Relaxed structures from a DFT study of interstitial Li at the intrinsic stacking fault on (111) in GaN (F-43m)

They can include metastable forms and reference structures, such as a clean host or a free molecule. Learned potentials proposed many of the starting structures, and made any amorphous part.

A guest at one site (Ga96LiN96, charge +1), relaxed in r2SCAN:
193
Lattice="9.543 -5.5097 0 0 11.0193 0 0 0 20.7713" pbc="T T T"
Ga 7.935 -2.75 0.007
Ga 0.007 0.004 0.002
Ga 6.355 0.004 0.002
Ga 9.53 0.012 0.007
Ga 7.97 2.759 0.007
Ga 3.181 5.501 0.002
Ga 6.376 5.522 0.007
Ga 1.586 8.246 0.007
Ga 4.776 8.246 0.007
Ga 3.181 -0.088 0.065
Ga 1.515 2.798 0.065
Ga 4.847 2.798 0.065
N 0.006 0.003 1.946
N 6.356 0.003 1.946
N 3.181 5.502 1.946
N 7.95 -2.754 1.951
N 3.181 -0.009 1.977
N 9.54 0.001 1.951
N 1.583 2.758 1.977
N 4.778 2.758 1.977
N 7.955 2.756 1.951
N 6.364 5.511 1.951
N 1.59 8.261 1.951
N 4.771 8.261 1.951
Ga 6.362 -3.674 2.61
Ga 9.531 -3.677 2.619
Ga 4.781 -0.928 2.619
Ga 7.95 -0.918 2.605
Ga 3.181 1.836 2.614
Ga 6.374 1.833 2.619
Ga 1.587 4.603 2.619
Ga 4.775 4.603 2.619
Ga 7.955 4.592 2.605
Ga 0 7.346 2.61
Ga 3.181 7.343 2.605
Ga 1.581 10.092 2.619
N 7.952 -0.918 4.548
N 7.953 4.591 4.548
N 3.181 7.345 4.548
N 6.362 -3.674 4.552
N 9.541 -3.675 4.556
N 4.774 -0.92 4.556
N 3.181 1.836 4.552
N 6.364 1.835 4.556
N 1.59 4.593 4.556
N 4.772 4.593 4.556
N 0 7.346 4.552
N 1.588 10.099 4.556
Ga 6.364 -1.838 5.206
Ga 9.542 -1.836 5.204
Ga 1.59 0.917 5.205
Ga 4.772 0.917 5.205
Ga 7.955 0.916 5.206
Ga 3.181 3.673 5.205
Ga 6.363 3.673 5.204
Ga 9.541 3.671 5.206
Ga 1.591 6.43 5.206
Ga 4.771 6.43 5.206
Ga 7.95 6.426 5.206
Ga 3.181 9.181 5.204
N 3.181 -1.837 7.147
N 6.363 -1.837 7.149
N 1.591 0.918 7.148
N 4.771 0.918 7.148
N 7.953 0.917 7.149
N 0 3.673 7.147
N 3.181 3.672 7.148
N 6.362 3.673 7.147
N 1.591 6.428 7.149
N 4.771 6.428 7.149
N 7.952 6.427 7.149
N -0.001 9.182 7.149
Ga 4.771 -2.755 7.798
Ga 7.953 -2.756 7.798
Ga 0 -0.001 7.797
Ga 3.181 -0.001 7.797
Ga 6.362 -0.001 7.797
Ga 1.59 2.754 7.797
Ga 4.772 2.754 7.797
Ga 7.952 2.754 7.798
Ga 0 5.509 7.798
Ga 3.181 5.509 7.797
Ga 6.362 5.509 7.798
Ga 1.591 8.264 7.798
N 4.771 -2.755 9.743
N 7.953 -2.755 9.743
N 0.001 0 9.743
N 3.181 0 9.743
N 6.361 0 9.743
N 1.591 2.754 9.744
N 4.771 2.754 9.743
N 7.952 2.755 9.743
N 0 5.509 9.743
N 3.181 5.508 9.743
N 6.362 5.509 9.743
N 1.591 8.264 9.743
Ga 7.953 -4.592 10.384
Ga 3.181 -1.836 10.386
Ga 6.362 -1.837 10.384
Ga 1.591 0.918 10.386
Ga 4.771 0.918 10.386
Ga 7.952 0.918 10.384
Ga 0.001 3.672 10.386
Ga 3.181 3.672 10.386
Ga 6.361 3.672 10.386
Ga 1.591 6.427 10.384
Ga 4.771 6.427 10.384
Ga 0 9.182 10.384
N 7.953 -4.591 12.333
N 3.181 -1.836 12.337
N 6.361 -1.837 12.333
N 1.591 0.918 12.337
N 4.771 0.918 12.337
N 7.951 0.918 12.333
N 0.001 3.672 12.337
N 3.181 3.672 12.337
N 6.36 3.672 12.337
N 1.59 6.426 12.334
N 4.772 6.426 12.333
N 0.001 9.183 12.333
Ga 7.951 -2.754 12.969
Ga 3.181 0.001 12.974
Ga 6.362 -0.001 12.97
Ga 9.541 0 12.969
Ga 1.592 2.753 12.974
Ga 4.77 2.753 12.974
Ga 7.954 2.755 12.969
Ga 3.181 5.51 12.97
Ga 6.364 5.51 12.969
Ga 1.591 8.262 12.969
Ga 4.771 8.262 12.969
Ga -0.001 11.018 12.97
N 7.948 -2.752 14.923
N 0.001 0 14.926
N 3.181 0.001 14.935
N 6.361 0 14.926
N 9.538 0.001 14.923
N 1.592 2.753 14.936
N 4.77 2.753 14.936
N 7.957 2.758 14.923
N 3.181 5.508 14.926
N 6.367 5.511 14.923
N 1.591 8.259 14.923
N 4.771 8.259 14.923
Ga 6.362 -3.674 15.565
Ga 9.534 -3.671 15.553
Ga 4.773 -0.928 15.553
Ga 7.951 -0.918 15.567
Ga 3.181 1.836 15.574
Ga 6.371 1.839 15.553
Ga 1.583 4.597 15.553
Ga 4.778 4.597 15.553
Ga 7.954 4.592 15.567
Ga 0 7.346 15.565
Ga 3.181 7.344 15.567
Ga 1.588 10.091 15.553
N 6.362 -3.674 17.521
N 9.521 -3.668 17.512
N 4.777 -0.941 17.512
N 7.952 -0.919 17.524
N 6.384 1.842 17.512
N 1.574 4.607 17.512
N 4.788 4.607 17.512
N 7.953 4.591 17.524
N 0 7.346 17.521
N 3.181 7.345 17.524
N 1.585 10.079 17.512
N 3.181 1.836 17.56
Ga 1.516 0.875 18.108
Ga 4.846 0.875 18.108
Ga 3.181 3.758 18.108
Ga 6.371 -1.847 18.169
Ga 9.538 -1.834 18.168
Ga 7.966 0.915 18.169
Ga 6.367 3.675 18.168
Ga 9.534 3.663 18.169
Ga 1.586 6.441 18.169
Ga 4.775 6.441 18.169
Ga 7.939 6.424 18.169
Ga 3.181 9.177 18.168
Li 3.181 1.836 19.473
N 7.964 -4.584 20.12
N 6.349 -1.831 20.12
N 9.519 -1.823 20.121
N 1.62 0.935 20.111
N 4.742 0.935 20.111
N 7.941 0.926 20.12
N 3.181 3.639 20.111
N 6.386 3.687 20.121
N 1.589 6.413 20.12
N 4.773 6.413 20.12
N 0.013 9.188 20.12
N 3.181 9.154 20.121

A guest at one site (Ga96LiN96, charge +1), relaxed in r2SCAN:
193
Lattice="9.543 -5.5097 0 0 11.0193 0 0 0 20.7713" pbc="T T T"
Ga 4.771 -2.754 0.008
Ga 7.957 -2.756 0.001
Ga 3.177 -0.002 0.001
Ga 6.362 0.001 0.01
Ga 1.586 2.754 0.001
Ga 4.772 2.756 0.008
Ga 7.952 2.76 0.001
Ga 0 5.51 0.008
Ga 3.181 5.51 0.01
Ga 6.366 5.507 0.001
Ga 1.591 8.27 0.001
Ga 0 0.001 0.19
N 7.954 -2.758 1.947
N 3.176 0.001 1.947
N 1.588 2.751 1.947
N 7.955 2.759 1.947
N 6.366 5.511 1.947
N 1.588 8.269 1.948
N 4.771 -2.754 1.95
N 6.362 0.001 1.951
N 4.771 2.755 1.95
N 0 5.51 1.95
N 3.181 5.51 1.951
N 0 0.001 2.053
Ga 6.361 -3.672 2.605
Ga 1.615 -0.932 2.64
Ga 4.772 -0.918 2.604
Ga 7.952 -0.917 2.604
Ga 3.182 1.838 2.605
Ga 6.361 1.837 2.604
Ga 0 1.865 2.641
Ga 1.59 4.593 2.604
Ga 4.77 4.592 2.604
Ga 7.928 4.578 2.641
Ga 0 7.346 2.605
Ga 3.182 7.346 2.604
N 6.363 -3.673 4.549
N 4.771 -0.918 4.548
N 7.953 -0.917 4.548
N 3.18 1.837 4.549
N 6.362 1.837 4.548
N 1.59 4.592 4.548
N 4.771 4.592 4.548
N 0 7.348 4.549
N 3.181 7.347 4.548
N 1.596 -0.921 4.571
N 0 1.844 4.571
N 7.947 4.589 4.571
Ga 7.95 -4.589 5.21
Ga 3.188 -1.84 5.211
Ga 6.363 -1.836 5.2
Ga 1.593 0.921 5.21
Ga 4.771 0.918 5.2
Ga 7.952 0.919 5.2
Ga 0 3.682 5.211
Ga 3.18 3.674 5.2
Ga 6.355 3.67 5.211
Ga 1.591 6.429 5.2
Ga 4.771 6.428 5.2
Ga 0 9.18 5.21
N 6.362 -1.836 7.146
N 4.771 0.919 7.146
N 7.952 0.919 7.146
N 3.181 3.674 7.146
N 1.591 6.429 7.146
N 4.772 6.428 7.146
N 7.952 -4.59 7.153
N 3.184 -1.838 7.153
N 1.591 0.919 7.153
N 0 3.677 7.153
N 6.359 3.672 7.153
N 0 9.183 7.153
Ga 4.774 -2.756 7.799
Ga 7.952 -2.753 7.798
Ga 0 0.001 7.799
Ga 3.182 0 7.798
Ga 6.362 0.001 7.795
Ga 1.591 2.757 7.798
Ga 4.769 2.754 7.799
Ga 7.951 2.755 7.798
Ga 0 5.514 7.799
Ga 3.181 5.51 7.795
Ga 6.361 5.51 7.798
Ga 1.591 8.264 7.798
N 4.772 -2.755 9.746
N 7.952 -2.754 9.744
N 0 0.001 9.745
N 3.181 0.001 9.744
N 6.362 0.001 9.744
N 1.591 2.756 9.744
N 4.77 2.755 9.746
N 7.953 2.755 9.744
N 0 5.511 9.746
N 3.181 5.51 9.744
N 6.361 5.511 9.744
N 1.59 8.265 9.744
Ga 7.952 -4.591 10.385
Ga 3.18 -1.835 10.383
Ga 6.363 -1.835 10.387
Ga 1.591 0.919 10.385
Ga 4.772 0.918 10.387
Ga 7.952 0.919 10.387
Ga 0 3.673 10.383
Ga 3.18 3.674 10.387
Ga 6.363 3.674 10.383
Ga 1.591 6.429 10.387
Ga 4.771 6.428 10.387
Ga 0 9.183 10.385
N 7.953 -4.591 12.336
N 3.177 -1.834 12.333
N 6.363 -1.836 12.339
N 1.59 0.919 12.336
N 4.771 0.918 12.339
N 7.952 0.92 12.339
N 0 3.67 12.333
N 3.18 3.674 12.339
N 6.365 3.676 12.333
N 1.591 6.429 12.339
N 4.772 6.428 12.339
N 0 9.184 12.336
Ga 4.766 -2.751 12.965
Ga 7.954 -2.756 12.972
Ga 0 0.001 12.971
Ga 3.179 0 12.972
Ga 6.362 0.001 12.976
Ga 1.589 2.754 12.972
Ga 4.777 2.759 12.965
Ga 7.953 2.758 12.972
Ga 0 5.504 12.965
Ga 3.181 5.51 12.976
Ga 6.364 5.51 12.972
Ga 1.59 8.267 12.972
N 7.953 -2.761 14.932
N 4.755 -2.745 14.919
N 0 0.001 14.927
N 3.175 0.004 14.932
N 6.362 0.001 14.933
N 1.59 2.749 14.932
N 4.788 2.765 14.919
N 7.958 2.759 14.932
N 0 5.491 14.919
N 3.181 5.51 14.933
N 6.368 5.513 14.932
N 1.585 8.269 14.932
Ga 6.341 -3.66 15.533
Ga 3.202 1.849 15.532
Ga 0 7.323 15.533
Ga 1.584 -0.914 15.573
Ga 4.766 -0.912 15.568
Ga 7.95 -0.925 15.568
Ga 0 1.83 15.573
Ga 6.369 1.839 15.568
Ga 1.593 4.585 15.568
Ga 4.776 4.598 15.568
Ga 7.959 4.596 15.573
Ga 3.173 7.348 15.568
N 6.281 -3.626 17.491
N 4.751 -0.9 17.524
N 7.948 -0.944 17.524
N 6.387 1.846 17.524
N 3.262 1.884 17.491
N 1.595 4.566 17.524
N 4.791 4.609 17.524
N 0 7.253 17.491
N 3.156 7.356 17.524
N 1.555 -0.897 17.551
N 0 1.796 17.55
N 7.988 4.613 17.551
Ga 7.803 -4.505 18.11
Ga 1.74 1.005 18.11
Ga 0 9.011 18.11
Ga 3.168 -1.828 18.179
Ga 6.335 -1.806 18.177
Ga 4.811 0.928 18.177
Ga 7.94 0.881 18.177
Ga 0 3.658 18.179
Ga 3.208 3.704 18.177
Ga 6.375 3.681 18.179
Ga 1.603 6.39 18.177
Ga 4.732 6.437 18.177
Li 0 0.001 18.829
N 7.984 -4.609 20.097
N 3.181 -1.836 20.123
N 6.363 -1.839 20.122
N 1.559 0.901 20.097
N 4.768 0.919 20.122
N 7.955 0.922 20.122
N 0 3.674 20.123
N 3.18 3.671 20.122
N 6.362 3.674 20.123
N 1.588 6.431 20.122
N 4.775 6.429 20.122
N 0 9.22 20.097

A guest at one site (Ga96LiN96, charge +1), relaxed in r2SCAN:
193
Lattice="9.543 -5.5097 0 0 11.0193 0 0 0 20.7713" pbc="T T T"
Li 1.59 0.919 1.3
N 7.927 -2.74 1.948
N 0.029 0.017 1.938
N 3.151 0.017 1.938
N 6.35 0.009 1.947
N 9.541 -0.014 1.947
N 1.59 2.721 1.938
N 4.795 2.769 1.948
N 7.965 2.761 1.947
N 3.182 5.496 1.947
N 6.373 5.518 1.947
N 1.59 8.237 1.948
N 4.758 8.271 1.947
Ga 4.764 -0.914 2.6
Ga 7.938 -0.905 2.605
Ga 6.379 1.842 2.605
Ga 9.538 1.819 2.605
Ga 1.59 4.583 2.6
Ga 4.784 4.605 2.605
Ga 7.959 4.596 2.6
Ga 3.185 7.329 2.605
Ga 6.344 7.352 2.605
Ga 9.467 -3.629 2.663
Ga 3.256 1.881 2.663
Ga 1.59 10.014 2.663
N 6.359 -3.671 4.549
N 4.765 -0.915 4.544
N 7.949 -0.916 4.549
N 6.364 1.838 4.549
N 1.59 4.585 4.544
N 4.773 4.593 4.549
N 7.958 4.595 4.544
N -0.001 7.344 4.549
N 3.181 7.344 4.549
N 9.535 -3.669 4.575
N 3.187 1.841 4.575
N 1.59 10.093 4.575
Ga 6.359 -1.835 5.203
Ga 9.539 -1.824 5.217
Ga 1.59 0.919 5.212
Ga 4.783 0.915 5.217
Ga 7.952 0.919 5.208
Ga 3.184 3.686 5.217
Ga 6.364 3.675 5.203
Ga 9.533 3.665 5.217
Ga 1.59 6.426 5.203
Ga 4.771 6.428 5.208
Ga 7.94 6.425 5.217
Ga 3.189 9.174 5.217
N 6.361 -1.836 7.146
N 1.59 0.919 7.149
N 7.952 0.919 7.15
N 6.362 3.674 7.146
N 1.59 6.427 7.146
N 4.771 6.428 7.15
N 3.182 -1.838 7.153
N 4.773 0.918 7.153
N -0.001 3.676 7.153
N 3.181 3.676 7.153
N 9.54 3.672 7.153
N 7.95 6.427 7.153
Ga 9.542 -5.51 7.804
Ga 4.773 -2.755 7.805
Ga 7.95 -2.754 7.803
Ga 3.181 0 7.804
Ga 6.364 -0.001 7.805
Ga 1.59 2.756 7.804
Ga 4.772 2.756 7.803
Ga 7.949 2.754 7.805
Ga 0 5.513 7.805
Ga 3.18 5.513 7.805
Ga 6.359 5.508 7.805
Ga 1.59 8.263 7.803
N 4.772 -2.754 9.747
N 7.952 -2.754 9.745
N 0 0.001 9.746
N 3.18 0 9.746
N 6.362 0 9.747
N 1.59 2.755 9.746
N 4.771 2.755 9.745
N 7.951 2.755 9.747
N 0 5.511 9.747
N 3.18 5.511 9.747
N 6.361 5.509 9.747
N 1.59 8.265 9.745
Ga 7.952 -4.591 10.392
Ga 3.18 -1.836 10.392
Ga 6.362 -1.837 10.394
Ga 1.59 0.919 10.393
Ga 4.771 0.919 10.392
Ga 7.952 0.919 10.393
Ga -0.001 3.673 10.392
Ga 3.18 3.673 10.392
Ga 6.361 3.673 10.394
Ga 1.59 6.429 10.394
Ga 4.771 6.428 10.393
Ga -0.001 9.183 10.392
N 7.952 -4.591 12.338
N 3.18 -1.836 12.338
N 6.362 -1.837 12.34
N 1.59 0.919 12.339
N 4.77 0.918 12.338
N 7.952 0.919 12.339
N 0 3.673 12.338
N 3.18 3.673 12.338
N 6.36 3.673 12.34
N 1.59 6.429 12.34
N 4.771 6.428 12.339
N -0.001 9.184 12.338
Ga 4.771 -2.754 12.978
Ga 7.953 -2.755 12.98
Ga 0 0 12.98
Ga 3.18 0 12.98
Ga 6.361 0 12.978
Ga 1.59 2.755 12.98
Ga 4.77 2.755 12.98
Ga 7.952 2.755 12.978
Ga -0.001 5.51 12.978
Ga 3.18 5.51 12.978
Ga 6.362 5.51 12.978
Ga 1.59 8.266 12.98
N 4.77 -2.754 14.929
N 7.953 -2.755 14.933
N 0 0.001 14.933
N 3.18 0.001 14.933
N 6.36 0.001 14.929
N 9.542 -0.001 14.929
N 1.59 2.755 14.933
N 4.769 2.754 14.933
N 7.953 2.755 14.929
N 3.181 5.509 14.929
N 6.362 5.511 14.929
N 1.59 8.266 14.933
Ga 6.36 -3.672 15.568
Ga 1.59 -0.916 15.573
Ga 4.771 -0.918 15.569
Ga 7.95 -0.917 15.568
Ga 0.001 1.836 15.573
Ga 3.179 1.836 15.573
Ga 6.363 1.838 15.568
Ga 1.59 4.592 15.569
Ga 4.773 4.593 15.568
Ga 7.951 4.591 15.569
Ga 0 7.345 15.568
Ga 3.18 7.345 15.568
N 6.357 -3.669 17.522
N 1.59 -0.916 17.534
N 4.77 -0.917 17.525
N 7.947 -0.916 17.522
N 0.001 1.836 17.534
N 3.179 1.836 17.534
N 6.366 1.84 17.522
N 1.59 4.591 17.525
N 4.776 4.594 17.522
N 7.953 4.592 17.525
N 0 7.341 17.522
N 3.18 7.341 17.522
Ga 6.36 -1.835 18.165
Ga 9.535 -1.83 18.151
Ga 1.59 0.919 18.172
Ga 4.78 0.922 18.151
Ga 7.952 0.919 18.163
Ga 3.187 3.68 18.151
Ga 6.363 3.674 18.165
Ga 9.54 3.664 18.151
Ga 1.59 6.426 18.165
Ga 4.771 6.428 18.163
Ga 7.943 6.431 18.151
Ga 3.182 9.174 18.151
N 6.361 -1.836 20.122
N 9.526 -1.82 20.11
N 4.793 0.925 20.11
N 7.952 0.919 20.119
N 3.197 3.689 20.11
N 6.362 3.674 20.122
N 9.537 3.652 20.11
N 1.59 6.428 20.122
N 4.771 6.428 20.119
N 7.93 6.434 20.11
N 3.186 9.161 20.11
N 1.59 0.919 20.158
Ga 3.254 -0.042 20.706
Ga 1.59 2.841 20.706
Ga 9.468 5.467 20.706
Ga 7.947 -2.752 20.766
Ga 6.375 -0.003 20.768
Ga 9.538 0.014 20.768
Ga 7.943 2.745 20.768
Ga 4.776 2.758 20.766
Ga 3.185 5.523 20.768
Ga 6.348 5.507 20.768
Ga 1.59 8.259 20.766
Ga 4.78 8.255 20.768

A guest at one site (Ga96LiN96, charge +1), relaxed in r2SCAN:
193
Lattice="9.543 -5.5097 0 0 11.0193 0 0 0 20.7713" pbc="T T T"
Ga 4.771 -2.754 0.005
Ga 7.952 -2.756 0.005
Ga 3.18 -0.003 0.017
Ga 6.369 -0.004 0.016
Ga 1.587 2.756 0.017
Ga 4.773 2.756 0.017
Ga 7.951 2.754 0.005
Ga 0 5.51 0.005
Ga 3.18 5.518 0.016
Ga 6.36 5.51 0.005
Ga 9.535 5.505 0.016
Ga 1.589 8.265 0.005
N 4.771 -2.754 1.952
N 7.953 -2.756 1.952
N 3.18 0 1.96
N 6.364 -0.002 1.959
N 1.589 2.755 1.96
N 4.771 2.755 1.96
N 7.951 2.754 1.952
N 0.001 5.509 1.952
N 3.18 5.513 1.959
N 6.36 5.509 1.952
N 9.539 5.508 1.959
N 1.589 8.266 1.952
Ga 6.361 -3.673 2.598
Ga 9.542 -3.674 2.603
Ga 4.772 -0.918 2.603
Ga 7.955 -0.921 2.601
Ga 3.18 1.836 2.606
Ga 6.362 1.835 2.603
Ga 1.59 4.592 2.603
Ga 4.77 4.592 2.603
Ga 7.948 4.589 2.601
Ga -0.001 7.346 2.598
Ga 3.18 7.35 2.601
Ga 1.588 10.101 2.603
N 6.361 -3.673 4.548
N -0.001 7.346 4.548
N 1.589 -0.917 4.552
N 4.771 -0.917 4.552
N 7.954 -0.92 4.55
N 0 1.836 4.552
N 3.18 1.836 4.555
N 6.36 1.836 4.552
N 1.591 4.591 4.552
N 4.77 4.591 4.552
N 7.949 4.59 4.55
N 3.18 7.349 4.55
Ga 3.18 -1.835 5.194
Ga 6.362 -1.836 5.19
Ga 1.59 0.918 5.197
Ga 4.77 0.918 5.197
Ga 7.951 0.917 5.19
Ga 0.001 3.672 5.194
Ga 3.18 3.673 5.197
Ga 6.359 3.672 5.194
Ga 9.541 3.674 5.19
Ga 1.591 6.428 5.19
Ga 4.77 6.428 5.19
Ga 7.952 6.427 5.19
N 7.954 -4.592 7.142
N 3.18 -1.836 7.148
N 6.36 -1.834 7.142
N 7.949 0.918 7.142
N 0 3.672 7.148
N 6.36 3.672 7.148
N 1.591 6.425 7.142
N 4.769 6.425 7.142
N 0 9.185 7.142
N 1.591 0.919 7.152
N 4.769 0.919 7.152
N 3.18 3.671 7.152
Ga 7.947 -2.756 7.778
Ga 0.001 0.001 7.789
Ga 3.18 0 7.792
Ga 6.359 0.001 7.789
Ga 9.54 0.004 7.778
Ga 1.589 2.755 7.792
Ga 4.771 2.755 7.792
Ga 7.956 2.754 7.778
Ga 3.18 5.508 7.789
Ga 6.363 5.513 7.778
Ga 1.587 8.261 7.778
Ga 4.773 8.261 7.778
N 7.94 -2.754 9.729
N 0.005 0.003 9.746
N 6.355 0.003 9.746
N 9.535 0.009 9.729
N 7.963 2.756 9.729
N 3.18 5.502 9.746
N 6.368 5.519 9.729
N 1.585 8.254 9.729
N 4.775 8.254 9.729
N 3.18 -0.007 9.754
N 1.583 2.758 9.755
N 4.777 2.758 9.754
Ga 9.518 -1.823 10.341
Ga 6.385 3.687 10.341
Ga 3.18 9.155 10.341
Ga 7.956 -4.585 10.375
Ga 6.353 -1.836 10.375
Ga 1.593 0.92 10.388
Ga 4.767 0.92 10.388
Ga 7.947 0.925 10.375
Ga 3.18 3.669 10.388
Ga 1.586 6.42 10.375
Ga 4.774 6.42 10.375
Ga 0.007 9.183 10.375
N 7.971 -4.573 12.33
N 6.335 -1.829 12.33
N 9.46 -1.79 12.298
N 7.932 0.937 12.33
N 6.443 3.72 12.298
N 1.583 6.401 12.33
N 4.777 6.401 12.33
N 3.18 9.088 12.298
N 0.025 9.19 12.33
N 1.625 0.938 12.361
N 4.735 0.938 12.361
N 3.18 3.632 12.361
Ga 3.18 -0.172 12.914
Ga 1.441 2.841 12.914
Ga 4.919 2.84 12.914
Ga 7.912 -2.746 12.981
Ga 0.011 0.007 12.983
Ga 6.349 0.007 12.983
Ga 9.515 0.03 12.981
Ga 7.991 2.763 12.981
Ga 3.18 5.495 12.983
Ga 6.389 5.539 12.981
Ga 1.577 8.226 12.981
Ga 4.783 8.225 12.981
Li 3.18 1.836 13.639
N 4.768 -2.752 14.927
N 7.955 -2.755 14.927
N 3.18 0.036 14.903
N 6.362 -0.001 14.928
N 1.621 2.736 14.903
N 4.739 2.736 14.903
N 7.948 2.755 14.927
N 0 5.506 14.927
N 3.18 5.51 14.928
N 6.36 5.506 14.927
N 9.541 5.509 14.928
N 1.592 8.267 14.927
Ga 6.361 -3.673 15.586
Ga 1.589 -0.913 15.577
Ga 4.771 -0.913 15.577
Ga 7.951 -0.918 15.584
Ga 0.003 1.833 15.577
Ga 6.357 1.833 15.577
Ga 1.594 4.589 15.577
Ga 4.766 4.589 15.577
Ga 7.952 4.591 15.584
Ga -0.001 7.346 15.586
Ga 3.18 7.346 15.584
Ga 3.18 1.836 15.768
N 6.361 -3.673 17.527
N 1.592 -0.915 17.524
N 4.768 -0.915 17.524
N 7.952 -0.919 17.527
N 0.004 1.837 17.524
N 6.357 1.837 17.524
N 1.592 4.587 17.524
N 4.768 4.587 17.524
N 7.951 4.591 17.527
N -0.001 7.346 17.527
N 3.18 7.347 17.527
N 3.18 1.836 17.631
Ga 6.362 -1.837 18.18
Ga 9.542 -1.836 18.182
Ga 1.565 0.904 18.217
Ga 4.795 0.904 18.217
Ga 7.953 0.918 18.18
Ga 3.18 3.701 18.217
Ga 6.362 3.673 18.182
Ga 9.541 3.672 18.18
Ga 1.59 6.429 18.18
Ga 4.771 6.429 18.18
Ga 7.951 6.427 18.18
Ga 3.18 9.182 18.182
N 3.18 -1.835 20.125
N 6.362 -1.837 20.124
N 1.584 0.915 20.148
N 4.776 0.915 20.148
N 7.952 0.917 20.124
N 0.001 3.672 20.125
N 3.18 3.679 20.148
N 6.36 3.672 20.125
N 9.541 3.673 20.124
N 1.59 6.428 20.124
N 4.77 6.428 20.124
N 7.951 6.427 20.124
